Relaxed structures: Fm-3m VH2(111) on P6/mmm TiB2(0001)

1 cell of VH2(111) on 1 of TiB2(0001), with [1-10] along [11-20]; the film is strained by +2.4% and +2.4% in the plane and −1.3% along its normal. The learned potential PET-MAD placed the film on the substrate, for up to three pairs of terminations. DFT then relaxed up to 6 Å on each side of the interface, with the rest of the substrate held and the rest of the film rigid, and the same atoms of each slab alone.

The interface (8 B, 8 H, 4 Ti and 4 V atoms), relaxed in r2SCAN+rVV10:
24
Lattice="3.0264 0 0 -1.5132 2.621 0 0 0 34.56" pbc="T T F"
B 1.51 0.871 6.729
B -0.001 1.745 6.729
Ti 1.512 2.619 8.225
B 1.513 0.873 9.863
B 0 1.746 9.863
Ti 0 0 11.464
B 1.513 0.874 13.073
B 0 1.747 13.073
Ti 0 0 14.678
B 1.512 0.875 16.291
B 0 1.748 16.31
Ti 0 0.002 17.849
H -0.008 1.74 19.224
V 1.505 0.862 20.232
H 1.507 2.609 20.782
H 1.5 0.866 22.034
V 1.5 2.614 22.595
H -0.013 1.741 23.145
H 1.496 2.616 24.392
V -0.017 1.744 24.949
H 1.497 0.869 25.521
H -0.014 1.734 26.78
V 1.502 0.859 27.261
H 1.5 2.605 27.995

The slab of P6/mmm TiB2(0001) alone (8 B and 4 Ti atoms), relaxed in r2SCAN+rVV10:
12
Lattice="3.0264 0 0 -1.5132 2.621 0 0 0 25.6" pbc="T T F"
B 1.51 0.871 7.244
B -0.001 1.745 7.244
Ti 1.512 2.619 8.74
B 1.513 0.873 10.377
B 0 1.746 10.377
Ti 0 0 11.978
B 1.513 0.874 13.588
B 0 1.747 13.588
Ti 0 0 15.196
B 1.512 0.874 16.817
B 0.001 1.747 16.817
Ti 0 0 18.344

The strained slab of Fm-3m VH2(111) alone (8 H and 4 V atoms), relaxed in r2SCAN+rVV10:
12
Lattice="3.0264 0 0 -1.5132 2.621 0 0 0 21.6" pbc="T T F"
H 0 1.74 6.55
V 1.515 0.865 7.33
H 1.514 2.613 7.795
H 1.51 0.869 9.065
V 1.508 2.617 9.61
H -0.004 1.743 10.172
H 1.512 2.615 11.423
V -0.001 1.743 11.98
H 1.513 0.868 12.552
H 0.002 1.733 13.81
V 1.518 0.858 14.292
H 1.516 2.604 15.026

The interface (8 B, 8 H, 4 Ti and 4 V atoms), relaxed in r2SCAN+rVV10:
24
Lattice="3.0264 0 0 -1.5132 2.621 0 0 0 34.56" pbc="T T F"
Ti 3.024 0 6.757
B 1.511 0.873 8.329
B -0.002 1.746 8.329
Ti 3.026 0 9.957
B 1.513 0.874 11.551
B 0 1.747 11.551
Ti 0 0 13.16
B 1.513 0.874 14.767
B 0.001 1.747 14.753
Ti 0.001 0 16.346
B 0 1.748 17.903
B 1.512 0.875 18.094
H 0.001 0 19.716
V 0.001 1.748 20.015
H 1.514 0.874 20.683
H 0.002 1.749 21.909
V 1.515 0.875 22.473
H 0.001 0.002 23.019
H 1.508 0.879 24.266
V 3.021 0.006 24.823
H -0.005 1.753 25.395
H 1.511 2.618 26.654
V 0 1.743 27.135
H 1.512 0.868 27.869
